Relaxed structures from a DFT study of these cases:
- cleavage on the (110) plane of LiF (Fm-3m)
- the (110) surface of LiF (Fm-3m)

They can include metastable forms, forms that only their symmetry keeps from distorting, and reference structures, such as a clean host or a free molecule. Many lattices were held, and may come from another functional. Learned potentials proposed many of the starting structures, and made any amorphous part.

A slab (11 F and 11 Li atoms), relaxed in r2SCAN with the first 6 atoms held:
22
Lattice="2.821 0 0 0 3.9894 0 0 0 26.6" pbc="T T F"
F 1.409 0 11.891
Li 1.409 1.994 11.891
Li 2.82 0 13.301
F 2.82 1.994 13.301
F 1.409 0 14.712
Li 1.409 1.994 14.712
F 1.408 0 6.281
Li 1.407 1.994 6.401
Li 2.818 0.001 7.578
F 2.818 1.996 7.642
F 1.409 0.001 9.073
Li 1.409 1.995 9.1
F 2.82 1.993 10.478
Li 2.82 3.988 10.463
Li 2.82 0.001 16.14
F 2.82 1.996 16.125
Li 1.41 1.993 17.503
F 1.41 3.988 17.53
F 0.001 1.993 18.96
Li 0.001 3.987 19.025
Li 1.412 1.994 20.202
F 1.41 3.989 20.322

A slab (22 F and 22 Li atoms), relaxed in r2SCAN with the first 12 atoms held:
44
Lattice="0 3.9894 0 -5.6419 0 0 0 0 26.6" pbc="T T F"
F -4.231 0 11.892
F -1.41 0 11.892
Li -4.231 1.995 11.892
Li -1.41 1.995 11.892
Li -2.821 0 13.302
Li 0 0 13.302
F -2.821 1.995 13.302
F 0 1.995 13.302
F -4.231 0 14.713
F -1.41 0 14.713
Li -4.231 1.995 14.713
Li -1.41 1.995 14.713
F -4.231 0 6.274
F -1.41 0 6.274
Li -4.231 1.995 6.399
Li -1.41 1.995 6.399
Li -2.821 0 7.568
Li 0 0 7.568
F -2.821 1.995 7.638
F 0 1.995 7.638
F -4.231 0 9.069
F -1.41 0 9.069
Li -4.231 1.995 9.097
Li -1.41 1.995 9.097
Li -2.821 0 10.465
Li 0 0 10.465
F -2.821 1.995 10.477
F 0 1.995 10.477
Li -2.821 0 16.14
Li 0 0 16.14
F -2.821 1.995 16.128
F 0 1.995 16.128
F -4.231 0 17.536
F -1.41 0 17.536
Li -4.231 1.995 17.508
Li -1.41 1.995 17.508
Li -2.821 0 19.037
Li 0 0 19.037
F -2.821 1.995 18.967
F 0 1.995 18.967
Li -4.231 1.995 20.206
Li -1.41 1.995 20.206
F -4.231 0 20.33
F -1.41 0 20.33

A slab (22 F and 22 Li atoms), relaxed in r2SCAN with the first 8 atoms held:
44
Lattice="0 3.9894 0 -5.6419 0 0 0 0 28" pbc="T T F"
Li -2.82 0 13.302
Li 0.001 0 13.302
F -2.82 1.995 13.302
F 0.001 1.995 13.302
F -4.231 0 14.713
F -1.41 0 14.713
Li -4.231 1.995 14.713
Li -1.41 1.995 14.713
F -4.199 0.019 6.311
Li -4.2 2.022 6.412
Li -5.515 0.027 7.709
Li -2.889 0.025 7.711
F -5.578 2.012 7.675
F -2.825 2.012 7.676
F -1.382 0.015 8.98
Li -1.38 2.02 8.957
F -4.205 0.011 9.121
Li -4.202 2.014 9.099
Li -5.628 0.004 10.493
Li -2.787 0.007 10.488
F -5.626 2.002 10.48
F -2.789 2.002 10.481
F -4.219 0.002 11.898
F -1.398 0.001 11.881
Li -4.209 1.995 11.888
Li -1.389 1.994 11.88
Li -2.83 0.019 16.117
Li -0.009 0.013 16.13
F -2.837 2.003 16.115
F -0.017 2.004 16.135
F -4.27 0.015 17.529
F -1.433 0.017 17.534
Li -4.272 2.018 17.532
Li -1.437 2.021 17.529
Li -2.874 0.026 18.906
F -2.868 2.015 18.89
Li -0.057 0.026 19.047
F -0.049 2.015 19.03
F -4.254 0.022 20.327
F -1.5 0.021 20.332
Li -4.192 2.019 20.298
Li -1.566 2.02 20.298
Li -2.882 0.028 21.589
F -2.882 2.016 21.694
